Relaxed structures from a DFT study of an adlayer of OH on Al-terminated Al3Ta(110)

They can include metastable forms and reference structures, such as a clean host or a free molecule. Learned potentials proposed many of the starting structures, and made any amorphous part.

A slab (Al66H21O21Ta18), relaxed in rev-vdW-DF2 with the first 48 atoms held:
126
Lattice="10.8783 0 0 -2.7196 12.8247 0 0 0 25" pbc="T T F"
Al 1.36 2.138 6
Al 4.079 2.138 6
Al 6.799 2.138 6
Al 9.518 2.138 6
Al -1.36 6.412 6
Al 1.36 6.412 6
Al 4.079 6.412 6
Al 6.799 6.412 6
Al -1.36 10.687 6
Al 1.36 10.687 6
Al 4.079 10.687 6
Al 6.799 10.687 6
Al 0 0 7.36
Ta 2.72 0 7.36
Al 5.439 0 7.36
Ta 8.159 0 7.36
Ta 0 4.275 7.36
Al 2.72 4.275 7.36
Ta 5.439 4.275 7.36
Al 8.159 4.275 7.36
Al 0 8.55 7.36
Ta 2.72 8.55 7.36
Al 5.439 8.55 7.36
Ta 8.159 8.55 7.36
Al 1.36 2.138 8.72
Al 4.079 2.138 8.72
Al 6.799 2.138 8.72
Al 9.518 2.138 8.72
Al -1.36 6.412 8.72
Al 1.36 6.412 8.72
Al 4.079 6.412 8.72
Al 6.799 6.412 8.72
Al -1.36 10.687 8.72
Al 1.36 10.687 8.72
Al 4.079 10.687 8.72
Al 6.799 10.687 8.72
Ta 0 0 10.079
Al 2.72 0 10.079
Ta 5.439 0 10.079
Al 8.159 0 10.079
Al 0 4.275 10.079
Ta 2.72 4.275 10.079
Al 5.439 4.275 10.079
Ta 8.159 4.275 10.079
Ta 0 8.55 10.079
Al 2.72 8.55 10.079
Ta 5.439 8.55 10.079
Al 8.159 8.55 10.079
Al 1.369 6.384 11.408
Al 4.109 6.401 11.411
Al 6.812 10.721 11.434
Al 6.811 2.135 11.479
Al 1.389 2.164 11.468
Al 9.506 2.158 11.478
Al -1.35 6.403 11.494
Al 6.794 6.425 11.512
Al 4.059 10.648 11.523
Al -1.38 10.684 11.456
Al 4.105 2.16 11.633
Al 1.326 10.629 11.594
Ta 2.713 8.421 12.715
Ta 8.095 8.551 12.671
Ta 5.406 12.741 12.733
Ta -0.02 12.822 12.672
Al 0.032 0.016 12.831
Ta -0.009 4.228 12.764
Al 2.784 4.444 12.841
Ta 5.51 4.355 12.837
Al 0.101 8.325 12.801
Al 5.402 8.638 12.825
Al 8.207 4.278 12.851
Al 2.695 12.599 12.896
Al 1.619 2.046 14.131
Al 6.752 2.054 14.11
O -1.082 9.098 14.095
Al 6.79 10.546 14.148
O 9.718 0.832 14.209
Al 4.228 6.588 14.181
O 1.54 5.154 14.261
O 8.054 7.239 14.428
Al -0.92 11.024 14.357
H 3.649 3.197 14.685
Al 6.824 5.838 14.787
Al 9.948 2.645 14.853
Al 1.746 7.007 14.93
H -0.993 8.561 14.916
Al 1.869 9.782 14.944
H 9.752 0.204 14.961
Al 3.869 0.906 15.017
H 1.753 4.575 15.026
Al 9.729 5.38 15.087
Al 4.53 11.693 15.147
O 5.888 4.271 15.23
H 8.025 7.803 15.226
O 3.062 2.628 15.266
O 8.306 11.088 15.318
O 5.562 1.552 15.448
O 8.135 2.434 15.386
H 5.743 7.956 15.521
O 5.576 6.989 15.559
O -0.025 6.735 15.668
O 5.685 10.259 15.726
O 0.256 10.504 15.681
O 0.57 1.845 15.751
H 5.077 4.253 15.771
O 3.165 6.058 15.785
O 2.945 11 15.801
H 7.761 3.147 15.94
H 0.613 0.933 16.096
H 6.083 0.975 16.081
O 8.151 5.58 16.111
H 8.325 10.676 16.204
O -0.762 3.991 16.304
O 1.848 8.407 16.277
H 0.461 11.305 16.252
H 2.445 11.655 16.353
H 7.98 0.743 16.477
H 3.661 6.448 16.525
H -0.072 7.102 16.57
H 5.967 10.495 16.631
O 0.955 12.821 16.595
O 4.72 12.767 16.591
H 0.105 3.815 16.708
H 2.642 8.452 16.837
H 8.097 4.964 16.86
H 3.738 0.498 17.423

A slab (Al66H21O21Ta18), relaxed in rev-vdW-DF2 with the first 48 atoms held:
126
Lattice="10.8783 0 0 -2.7196 12.8247 0 0 0 25" pbc="T T F"
Al 1.36 2.138 6
Al 4.079 2.138 6
Al 6.799 2.138 6
Al 9.518 2.138 6
Al -1.36 6.412 6
Al 1.36 6.412 6
Al 4.079 6.412 6
Al 6.799 6.412 6
Al -1.36 10.687 6
Al 1.36 10.687 6
Al 4.079 10.687 6
Al 6.799 10.687 6
Al 0 0 7.36
Ta 2.72 0 7.36
Al 5.439 0 7.36
Ta 8.159 0 7.36
Ta 0 4.275 7.36
Al 2.72 4.275 7.36
Ta 5.439 4.275 7.36
Al 8.159 4.275 7.36
Al 0 8.55 7.36
Ta 2.72 8.55 7.36
Al 5.439 8.55 7.36
Ta 8.159 8.55 7.36
Al 1.36 2.138 8.72
Al 4.079 2.138 8.72
Al 6.799 2.138 8.72
Al 9.518 2.138 8.72
Al -1.36 6.412 8.72
Al 1.36 6.412 8.72
Al 4.079 6.412 8.72
Al 6.799 6.412 8.72
Al -1.36 10.687 8.72
Al 1.36 10.687 8.72
Al 4.079 10.687 8.72
Al 6.799 10.687 8.72
Ta 0 0 10.079
Al 2.72 0 10.079
Ta 5.439 0 10.079
Al 8.159 0 10.079
Al 0 4.275 10.079
Ta 2.72 4.275 10.079
Al 5.439 4.275 10.079
Ta 8.159 4.275 10.079
Ta 0 8.55 10.079
Al 2.72 8.55 10.079
Ta 5.439 8.55 10.079
Al 8.159 8.55 10.079
Al 1.401 2.153 11.438
Al 6.797 2.153 11.393
Al 1.371 6.376 11.401
Al 9.545 2.142 11.518
Al 4.066 6.381 11.484
Al 6.801 6.421 11.507
Al -1.353 6.453 11.459
Al -1.38 10.731 11.451
Al 1.37 10.663 11.526
Al 6.773 10.695 11.46
Al 4.12 2.154 11.624
Al 4.088 10.653 11.58
Ta 5.437 4.357 12.702
Ta 2.704 8.45 12.716
Ta 8.139 0.028 12.786
Ta 0.041 4.275 12.836
Al 2.783 4.279 12.822
Al 8.279 4.328 12.782
Al -0.015 8.596 12.818
Ta 8.098 8.552 12.762
Al 2.753 12.725 12.823
Al -2.708 12.803 12.784
Ta 0.061 12.805 12.833
Al 5.403 8.533 12.874
Al 6.671 2.006 13.992
Al 1.385 2.038 14.126
Al 1.405 6.421 14.069
O 6.98 3.861 14.195
Al 9.506 6.431 14.202
Al 6.742 10.743 14.187
O -1.123 9.487 14.265
O 8.393 1.614 14.639
O 2.282 9.534 14.596
Al 1.488 11.121 14.724
Al -1.121 11.313 14.661
Al 3.859 7.025 14.752
O 5.494 6.112 14.949
Al 9.689 2.97 14.98
Al 7.005 7.351 14.987
H -1.349 8.927 15.036
Al 3.762 1.255 15.113
H 7.325 4.066 15.117
O -0.043 4.404 15.184
O 0.093 6.996 15.325
Al 4.478 11.848 15.267
O 5.51 1.954 15.435
H 2.884 3.606 15.427
H 2.771 9.166 15.389
H 8.306 1.09 15.52
O 2.596 2.668 15.527
O 2.584 5.707 15.469
O 8.118 11.289 15.479
O 0.064 1.711 15.595
O 8.301 6.166 15.594
H 0.268 7.915 15.599
O 5.536 10.435 15.59
H 0.793 4.436 15.686
H 5.468 5.524 15.731
H 7.868 12.191 15.773
O 0.099 10.914 16.024
O 2.801 11.606 15.956
H 5.768 9.629 16.145
H 5.899 1.556 16.244
H 8.391 5.365 16.182
O 8.577 3.641 16.313
H 2.413 6.122 16.344
O 3.641 7.956 16.277
H 0.53 1.965 16.415
O 6.488 8.176 16.53
O 7.661 0.25 16.588
H 0.255 11.687 16.63
H 2.46 12.246 16.628
O 3.713 0.492 16.802
H 4.46 8.174 16.756
H 8.14 3.002 16.899
H 7.173 8.285 17.208
H 5.454 12.717 17.329
H 3.449 1.109 17.503

A slab (Al66H24O24Ta18), relaxed in rev-vdW-DF2 with the first 48 atoms held:
132
Lattice="10.8783 0 0 -2.7196 12.8247 0 0 0 25" pbc="T T F"
Al 1.36 2.138 6
Al 4.079 2.138 6
Al 6.799 2.138 6
Al 9.518 2.138 6
Al -1.36 6.412 6
Al 1.36 6.412 6
Al 4.079 6.412 6
Al 6.799 6.412 6
Al -1.36 10.687 6
Al 1.36 10.687 6
Al 4.079 10.687 6
Al 6.799 10.687 6
Al 0 0 7.36
Ta 2.72 0 7.36
Al 5.439 0 7.36
Ta 8.159 0 7.36
Ta 0 4.275 7.36
Al 2.72 4.275 7.36
Ta 5.439 4.275 7.36
Al 8.159 4.275 7.36
Al 0 8.55 7.36
Ta 2.72 8.55 7.36
Al 5.439 8.55 7.36
Ta 8.159 8.55 7.36
Al 1.36 2.138 8.72
Al 4.079 2.138 8.72
Al 6.799 2.138 8.72
Al 9.518 2.138 8.72
Al -1.36 6.412 8.72
Al 1.36 6.412 8.72
Al 4.079 6.412 8.72
Al 6.799 6.412 8.72
Al -1.36 10.687 8.72
Al 1.36 10.687 8.72
Al 4.079 10.687 8.72
Al 6.799 10.687 8.72
Ta 0 0 10.079
Al 2.72 0 10.079
Ta 5.439 0 10.079
Al 8.159 0 10.079
Al 0 4.275 10.079
Ta 2.72 4.275 10.079
Al 5.439 4.275 10.079
Ta 8.159 4.275 10.079
Ta 0 8.55 10.079
Al 2.72 8.55 10.079
Ta 5.439 8.55 10.079
Al 8.159 8.55 10.079
Al 1.421 2.171 11.442
Al 6.79 2.163 11.362
Al 1.359 6.401 11.41
Al 9.519 2.144 11.491
Al 4.056 6.385 11.473
Al 6.796 6.428 11.491
Al 1.369 10.685 11.515
Al 4.103 10.665 11.511
Al 6.772 10.653 11.467
Al 4.109 2.152 11.584
Al -1.31 6.452 11.556
Al -1.368 10.715 11.572
Ta 2.799 0.011 12.743
Ta 8.056 0.048 12.725
Al 0.026 0.121 12.725
Ta 5.407 4.34 12.688
Al 8.228 4.469 12.737
Ta 2.752 8.49 12.718
Ta 0.017 4.234 12.772
Al 2.769 4.236 12.823
Al 5.477 8.504 12.821
Al 0.055 8.601 12.845
Al 2.704 12.685 12.84
Ta 8.203 8.547 12.909
Al 6.637 2.035 13.933
Al 1.444 6.399 14.052
O 7.053 12.242 14.095
O 1.1 0.732 14.237
O 6.984 3.887 14.154
Al 1.145 2.581 14.485
O 3.265 9.775 14.544
Al 7.132 10.403 14.488
Al 1.541 10.495 14.477
O -0.152 11.412 14.581
O 8.349 1.61 14.654
Al 3.855 6.924 14.667
Al 3.896 1.492 14.862
O 5.461 6.003 14.864
H 7.012 12.806 14.898
H 1.037 0.145 15.026
Al 9.444 3.182 14.976
Al -1.388 6.914 15.041
Al 6.863 7.319 14.994
H 7.208 4.061 15.125
O -0.742 4.989 15.093
Al -1.191 9.777 15.115
Al 4.157 11.512 15.073
H 3.4 9.122 15.342
O 2.714 5.574 15.439
H -0.011 12.016 15.379
H 8.097 1.026 15.482
O 5.598 1.955 15.488
O 2.689 2.784 15.512
H 2.922 3.753 15.479
O 0.432 6.988 15.521
H 5.41 5.384 15.621
O 5.668 10.542 15.612
H -0.02 5.048 15.75
H 0.724 7.922 15.752
O 2.446 11.507 15.825
O 8.013 6.229 15.928
O 0.685 9.515 15.884
O 8.453 10.976 15.908
O -0.075 2.371 15.973
H 6.015 1.287 16.102
H 5.696 9.655 16.103
O 3.687 7.905 16.2
O 7.35 0.078 16.347
O 3.363 0.418 16.297
H 8.028 5.302 16.294
H 2.504 5.973 16.312
H 1.969 12.247 16.28
O 8.273 3.684 16.353
O -1.605 8.435 16.39
O 6.283 8.209 16.509
H 4.534 8.017 16.685
H 0.989 9.898 16.729
H 7.784 2.995 16.832
H 8.145 10.687 16.785
H 0.1 2.587 16.906
H 2.953 0.917 17.021
H 7.05 8.214 17.11
H -0.985 8.336 17.136
H 5.067 12.566 17.146

A slab (Al66H24O24Ta18), relaxed in rev-vdW-DF2 with the first 48 atoms held:
132
Lattice="10.8783 0 0 -2.7196 12.8247 0 0 0 25" pbc="T T F"
Al 1.36 2.138 6
Al 4.079 2.138 6
Al 6.799 2.138 6
Al 9.518 2.138 6
Al -1.36 6.412 6
Al 1.36 6.412 6
Al 4.079 6.412 6
Al 6.799 6.412 6
Al -1.36 10.687 6
Al 1.36 10.687 6
Al 4.079 10.687 6
Al 6.799 10.687 6
Al 0 0 7.36
Ta 2.72 0 7.36
Al 5.439 0 7.36
Ta 8.159 0 7.36
Ta 0 4.275 7.36
Al 2.72 4.275 7.36
Ta 5.439 4.275 7.36
Al 8.159 4.275 7.36
Al 0 8.55 7.36
Ta 2.72 8.55 7.36
Al 5.439 8.55 7.36
Ta 8.159 8.55 7.36
Al 1.36 2.138 8.72
Al 4.079 2.138 8.72
Al 6.799 2.138 8.72
Al 9.518 2.138 8.72
Al -1.36 6.412 8.72
Al 1.36 6.412 8.72
Al 4.079 6.412 8.72
Al 6.799 6.412 8.72
Al -1.36 10.687 8.72
Al 1.36 10.687 8.72
Al 4.079 10.687 8.72
Al 6.799 10.687 8.72
Ta 0 0 10.079
Al 2.72 0 10.079
Ta 5.439 0 10.079
Al 8.159 0 10.079
Al 0 4.275 10.079
Ta 2.72 4.275 10.079
Al 5.439 4.275 10.079
Ta 8.159 4.275 10.079
Ta 0 8.55 10.079
Al 2.72 8.55 10.079
Ta 5.439 8.55 10.079
Al 8.159 8.55 10.079
Al 6.802 2.129 11.367
Al 1.438 2.186 11.428
Al 6.764 10.683 11.441
Al 9.509 2.146 11.494
Al 1.341 6.416 11.486
Al 4.082 6.393 11.527
Al 6.8 6.413 11.528
Al 1.351 10.671 11.543
Al 4.08 10.67 11.497
Al 4.118 2.164 11.558
Al -1.348 6.426 11.575
Al -1.366 10.723 11.55
Ta 2.837 0.02 12.73
Ta 8.09 0.013 12.707
Al 0.048 0.189 12.748
Ta 0.014 4.203 12.698
Al 2.709 4.371 12.748
Ta 2.702 8.519 12.725
Ta 8.136 8.63 12.728
Ta 5.478 4.252 12.797
Al 5.437 8.572 12.838
Al 8.169 4.407 12.894
Al -0.012 8.545 12.913
Al 2.747 12.721 12.858
Al 6.777 2.116 13.928
O 7.091 12.236 14.094
O 1.178 0.82 14.187
Al 1.055 6.152 14.286
Al 7.167 6.783 14.361
Al 7.082 10.377 14.44
Al 1.264 2.719 14.489
O 3.122 9.836 14.503
O -0.113 11.494 14.504
Al 1.358 10.414 14.611
O 8.422 1.573 14.665
Al 3.826 7.151 14.823
Al 3.99 1.292 14.946
Al 9.539 3.114 14.919
O 4.974 4.21 14.869
H 7.021 12.769 14.915
H 1.123 0.26 14.994
Al 4.061 11.496 15.094
H 3.506 3.56 15.206
O 5.528 6.596 15.23
O 2.9 2.758 15.34
H 5.377 5.581 15.284
O 2.654 5.816 15.346
Al -1.529 9.214 15.278
H 5.533 3.644 15.44
H 3.307 9.257 15.355
H -0.104 12.002 15.358
H 8.148 1.044 15.507
O 5.705 1.817 15.467
O 5.572 10.467 15.496
O 8.096 5.973 15.712
O 8.368 10.734 15.841
O 0.104 2.352 15.949
H 8.055 4.954 15.881
O 0.166 6.716 15.857
O 0.383 9.385 15.885
O 2.352 11.419 15.921
H 0.456 7.668 15.972
H 6.206 1.178 16.075
O 7.32 0.019 16.333
O 8.54 3.604 16.34
H 2.531 5.565 16.28
O 3.666 8.218 16.323
H 5.704 9.863 16.299
O 3.352 0.397 16.414
H 1.899 12.119 16.453
Al 9.419 6.658 16.703
H 0.207 2.736 16.837
O 8.968 8.319 16.784
H 0.402 9.721 16.803
H 8.07 10.596 16.761
H 2.889 8.093 16.889
H 2.965 0.98 17.086
H 8.96 4.001 17.135
H 5.744 8.084 17.179
H 7.28 8.517 17.218
H 4.902 12.567 17.213
O 6.343 8.817 17.425
O 9.662 5.566 18.053
H 9.209 5.716 18.894

A slab (Al66H24O24Ta18), relaxed in rev-vdW-DF2 with the first 48 atoms held:
132
Lattice="10.8783 0 0 -2.7196 12.8247 0 0 0 25" pbc="T T F"
Al 1.36 2.138 6
Al 4.079 2.138 6
Al 6.799 2.138 6
Al 9.518 2.138 6
Al -1.36 6.412 6
Al 1.36 6.412 6
Al 4.079 6.412 6
Al 6.799 6.412 6
Al -1.36 10.687 6
Al 1.36 10.687 6
Al 4.079 10.687 6
Al 6.799 10.687 6
Al 0 0 7.36
Ta 2.72 0 7.36
Al 5.439 0 7.36
Ta 8.159 0 7.36
Ta 0 4.275 7.36
Al 2.72 4.275 7.36
Ta 5.439 4.275 7.36
Al 8.159 4.275 7.36
Al 0 8.55 7.36
Ta 2.72 8.55 7.36
Al 5.439 8.55 7.36
Ta 8.159 8.55 7.36
Al 1.36 2.138 8.72
Al 4.079 2.138 8.72
Al 6.799 2.138 8.72
Al 9.518 2.138 8.72
Al -1.36 6.412 8.72
Al 1.36 6.412 8.72
Al 4.079 6.412 8.72
Al 6.799 6.412 8.72
Al -1.36 10.687 8.72
Al 1.36 10.687 8.72
Al 4.079 10.687 8.72
Al 6.799 10.687 8.72
Ta 0 0 10.079
Al 2.72 0 10.079
Ta 5.439 0 10.079
Al 8.159 0 10.079
Al 0 4.275 10.079
Ta 2.72 4.275 10.079
Al 5.439 4.275 10.079
Ta 8.159 4.275 10.079
Ta 0 8.55 10.079
Al 2.72 8.55 10.079
Ta 5.439 8.55 10.079
Al 8.159 8.55 10.079
Al 6.775 2.13 11.421
Al 1.429 2.209 11.45
Al 1.374 6.41 11.371
Al 6.789 10.65 11.442
Al 9.479 2.162 11.547
Al 4.091 6.404 11.491
Al 6.811 6.427 11.498
Al -1.304 6.46 11.527
Al 4.06 10.643 11.489
Al 4.109 2.183 11.587
Al -1.37 10.734 11.575
Al 1.346 10.676 11.55
Ta 5.344 12.744 12.621
Ta 2.806 0.05 12.749
Ta 5.47 4.334 12.689
Al 0.014 0.227 12.779
Ta 0.053 4.286 12.773
Al 2.779 4.34 12.816
Ta 2.726 8.477 12.753
Al 0.01 8.599 12.845
Al 5.429 8.613 12.795
Ta 8.153 8.584 12.825
Al 2.715 12.749 12.849
Al 8.329 4.477 12.871
Al 1.372 6.425 13.957
O 7.052 3.691 14.093
Al 7.137 1.815 14.161
O 7.04 12.356 14.156
O 1.122 0.926 14.253
O 5.442 5.692 14.469
O 3.091 9.79 14.539
Al 7.099 10.475 14.463
Al 1.381 10.575 14.497
O -0.177 11.6 14.537
Al 1.198 2.784 14.611
Al 6.802 7.073 14.588
H 9.534 0.249 14.819
Al 4.022 1.546 14.857
H 1.083 0.327 15.032
H 7.211 3.944 15.088
Al 3.876 6.996 15.123
Al 4.075 11.514 15.076
Al -1.371 9.387 15.17
O 8.697 1.746 15.273
H 5.339 5.149 15.283
O 2.877 2.918 15.426
H 3.04 9.193 15.392
H -0.058 12.147 15.363
O 5.763 1.871 15.479
Al -1.233 6.537 15.517
O 5.571 10.438 15.539
Al 9.578 3.46 15.552
H 3.182 3.867 15.613
O 0.618 6.811 15.603
O 7.835 6.232 15.834
O 0.43 9.524 15.764
H 5.41 9.477 15.75
O 2.351 11.503 15.848
H 0.923 7.702 15.905
O 5.561 7.751 15.911
O 8.371 10.676 15.916
H 8.367 1.17 16.034
H 6.063 1.161 16.122
O 3.571 5.442 16.108
O 3.43 0.552 16.317
O 0.202 2.525 16.251
H 7.674 5.348 16.308
H 1.902 12.252 16.319
O 2.98 8.09 16.388
O 7.892 3.849 16.455
O -0.809 5.014 16.544
O 4.581 12.766 16.452
H 0.158 5.132 16.586
O -1.484 8.104 16.59
H 0.615 9.712 16.702
H 7.346 3.135 16.823
H 5.734 7.391 16.802
H 8.086 10.716 16.846
H 2.988 5.657 16.855
H 8.491 7.984 16.931
H 3.047 1.109 17.011
H 0.606 2.844 17.077
H 3.472 8.355 17.182
H 4.653 12.344 17.325

A slab (Al66H24O24Ta18), relaxed in rev-vdW-DF2 with the first 48 atoms held:
132
Lattice="10.8783 0 0 -2.7196 12.8247 0 0 0 25" pbc="T T F"
Al 1.36 2.138 6
Al 4.079 2.138 6
Al 6.799 2.138 6
Al 9.518 2.138 6
Al -1.36 6.412 6
Al 1.36 6.412 6
Al 4.079 6.412 6
Al 6.799 6.412 6
Al -1.36 10.687 6
Al 1.36 10.687 6
Al 4.079 10.687 6
Al 6.799 10.687 6
Al 0 0 7.36
Ta 2.72 0 7.36
Al 5.439 0 7.36
Ta 8.159 0 7.36
Ta 0 4.275 7.36
Al 2.72 4.275 7.36
Ta 5.439 4.275 7.36
Al 8.159 4.275 7.36
Al 0 8.55 7.36
Ta 2.72 8.55 7.36
Al 5.439 8.55 7.36
Ta 8.159 8.55 7.36
Al 1.36 2.138 8.72
Al 4.079 2.138 8.72
Al 6.799 2.138 8.72
Al 9.518 2.138 8.72
Al -1.36 6.412 8.72
Al 1.36 6.412 8.72
Al 4.079 6.412 8.72
Al 6.799 6.412 8.72
Al -1.36 10.687 8.72
Al 1.36 10.687 8.72
Al 4.079 10.687 8.72
Al 6.799 10.687 8.72
Ta 0 0 10.079
Al 2.72 0 10.079
Ta 5.439 0 10.079
Al 8.159 0 10.079
Al 0 4.275 10.079
Ta 2.72 4.275 10.079
Al 5.439 4.275 10.079
Ta 8.159 4.275 10.079
Ta 0 8.55 10.079
Al 2.72 8.55 10.079
Ta 5.439 8.55 10.079
Al 8.159 8.55 10.079
Al 6.764 2.144 11.343
Al 1.411 2.189 11.413
Al 4.058 6.39 11.372
Al 9.487 2.191 11.507
Al 1.363 6.397 11.466
Al 6.796 6.453 11.521
Al 1.338 10.694 11.496
Al 4.088 10.68 11.508
Al 6.785 10.689 11.465
Al 4.073 2.112 11.574
Al -1.297 6.46 11.566
Al -1.379 10.729 11.568
Ta 2.725 0.007 12.699
Ta 8.04 0.049 12.729
Al 8.247 4.482 12.695
Ta 2.736 8.544 12.692
Al -0.032 0.34 12.75
Ta 0.04 4.234 12.839
Ta 5.349 4.294 12.778
Al 5.476 8.644 12.804
Al 2.649 12.697 12.797
Al 2.695 4.186 12.912
Ta 8.188 8.55 12.916
Al 0.036 8.578 12.855
Al 6.537 1.991 13.918
Al 4.055 6.595 13.967
O 7.16 3.833 14.073
O 7.108 12.292 14.118
O 1.192 0.861 14.152
Al 1.477 6.505 14.191
Al 1.481 10.517 14.412
Al 7.141 10.448 14.479
O -0.209 11.486 14.532
O 8.25 1.512 14.581
O 5.601 5.866 14.662
O 3.216 9.73 14.716
H 9.806 0.012 14.939
H 1.068 0.253 14.916
Al 9.381 3.033 14.888
Al 1.181 2.757 14.951
O -0.906 4.976 14.974
Al 6.808 7.291 14.98
Al 4.17 11.495 15.037
Al 4.292 3.063 15.075
H 7.321 3.985 15.074
Al 9.422 6.847 15.125
Al -1.246 9.723 15.115
H -0.111 12.025 15.347
H 8.038 0.938 15.419
O 2.97 6.346 15.44
H 3.315 9.019 15.38
H 5.335 5.351 15.494
H 2.052 12.68 15.508
O 5.706 1.96 15.588
O 0.355 6.956 15.591
O 5.672 10.513 15.597
O 2.313 11.742 15.611
H -0.164 4.814 15.659
O 2.821 2.152 15.759
O -0.312 1.981 15.945
H 0.621 7.872 15.871
O 0.622 9.598 15.88
O 8.459 10.954 15.934
H 3.296 5.635 16.05
H 5.592 9.555 15.976
O 7.92 6.262 16.078
H 6.068 1.302 16.24
O 8.258 3.605 16.298
H 7.916 5.295 16.301
O 5.78 8.085 16.272
O 1.05 3.998 16.395
O 4.455 4.317 16.422
O -1.661 8.411 16.379
O 4.612 12.815 16.367
H 1.685 4.721 16.513
H 2.693 2.501 16.666
H 0.819 10.07 16.712
H 7.741 2.917 16.75
H 8.118 10.609 16.779
H -0.272 2.342 16.853
H 5.189 12.467 17.066
H 6.047 7.848 17.175
H -1.15 8.312 17.202
H 4.867 4.082 17.268

A slab (Al66H28O28Ta18), relaxed in rev-vdW-DF2 with the first 48 atoms held:
140
Lattice="10.8783 0 0 -2.7196 12.8247 0 0 0 25" pbc="T T F"
Al 1.36 2.138 6
Al 4.079 2.138 6
Al 6.799 2.138 6
Al 9.518 2.138 6
Al -1.36 6.412 6
Al 1.36 6.412 6
Al 4.079 6.412 6
Al 6.799 6.412 6
Al -1.36 10.687 6
Al 1.36 10.687 6
Al 4.079 10.687 6
Al 6.799 10.687 6
Al 0 0 7.36
Ta 2.72 0 7.36
Al 5.439 0 7.36
Ta 8.159 0 7.36
Ta 0 4.275 7.36
Al 2.72 4.275 7.36
Ta 5.439 4.275 7.36
Al 8.159 4.275 7.36
Al 0 8.55 7.36
Ta 2.72 8.55 7.36
Al 5.439 8.55 7.36
Ta 8.159 8.55 7.36
Al 1.36 2.138 8.72
Al 4.079 2.138 8.72
Al 6.799 2.138 8.72
Al 9.518 2.138 8.72
Al -1.36 6.412 8.72
Al 1.36 6.412 8.72
Al 4.079 6.412 8.72
Al 6.799 6.412 8.72
Al -1.36 10.687 8.72
Al 1.36 10.687 8.72
Al 4.079 10.687 8.72
Al 6.799 10.687 8.72
Ta 0 0 10.079
Al 2.72 0 10.079
Ta 5.439 0 10.079
Al 8.159 0 10.079
Al 0 4.275 10.079
Ta 2.72 4.275 10.079
Al 5.439 4.275 10.079
Ta 8.159 4.275 10.079
Ta 0 8.55 10.079
Al 2.72 8.55 10.079
Ta 5.439 8.55 10.079
Al 8.159 8.55 10.079
Al 1.389 6.371 11.417
Al 4.05 6.37 11.418
Al 6.829 6.371 11.417
Al 9.489 6.37 11.418
Al 1.374 2.211 11.459
Al 4.067 2.212 11.455
Al 6.813 2.211 11.459
Al 9.506 2.212 11.455
Al -1.356 10.645 11.528
Al 1.356 10.647 11.531
Al 4.083 10.645 11.528
Al 6.795 10.647 11.531
Ta 2.717 8.529 12.676
Ta 8.156 8.529 12.676
Ta -0.002 12.808 12.688
Ta 5.436 12.808 12.688
Ta 0.004 4.326 12.828
Ta 5.444 4.326 12.828
Al -0.007 8.281 12.758
Al 5.432 8.282 12.758
Al 0.005 0.24 12.937
Al 5.444 0.241 12.937
Al 2.724 4.316 12.921
Al 8.163 4.316 12.921
O -1.297 7.686 14.108
O 1.275 7.697 14.102
O 4.142 7.686 14.108
O 6.714 7.697 14.102
O 1.337 1.039 14.183
O 4.117 1.044 14.151
O 6.777 1.039 14.183
O 9.556 1.045 14.151
Al -1.276 11.027 14.372
Al 1.284 11.044 14.381
Al 4.164 11.026 14.372
Al 6.723 11.044 14.381
O 2.72 9.856 14.71
O 8.159 9.856 14.711
Al 4.192 2.833 14.94
Al 9.631 2.833 14.94
Al 1.263 5.873 14.895
Al 4.149 5.86 14.915
Al 6.702 5.873 14.895
Al 9.588 5.86 14.915
H -1.103 8.254 14.89
H 1.081 8.276 14.878
H 4.335 8.254 14.89
H 6.52 8.276 14.877
H 1.271 0.444 15
H 4.137 0.438 14.973
H 6.71 0.444 15
H 9.575 0.438 14.973
Al 1.313 2.837 14.978
Al 6.752 2.837 14.978
O 0.014 9.803 15.187
O 5.453 9.803 15.187
H 2.724 9.383 15.572
H 8.163 9.382 15.572
O 2.706 6.605 15.856
O 8.145 6.605 15.856
O 2.758 2.263 15.992
O 8.197 2.263 15.992
O -1.428 11.926 15.995
O 4.011 11.926 15.995
O 1.358 12.008 15.964
O 6.797 12.008 15.964
H 2.791 1.3 16.127
H 8.23 1.3 16.128
O 0.024 2.058 16.107
O 5.463 2.058 16.107
O -0.013 6.724 16.065
O 5.426 6.724 16.065
O 1.358 4.416 16.186
O 4.095 4.389 16.174
O 6.797 4.416 16.186
O 9.534 4.389 16.174
H 0.016 9.954 16.154
H 5.455 9.954 16.153
H -0.542 12.041 16.4
H 4.898 12.041 16.4
H 2.26 12.095 16.359
H 7.698 12.095 16.359
H 0.459 4.373 16.58
H 5.898 4.373 16.58
H 3.256 4.242 16.664
H 8.696 4.242 16.664
H 2.647 6.169 16.724
H 8.086 6.169 16.724
H -0.02 2.386 17.018
H 5.419 2.386 17.018
H -0.035 6.348 16.96
H 5.404 6.348 16.96
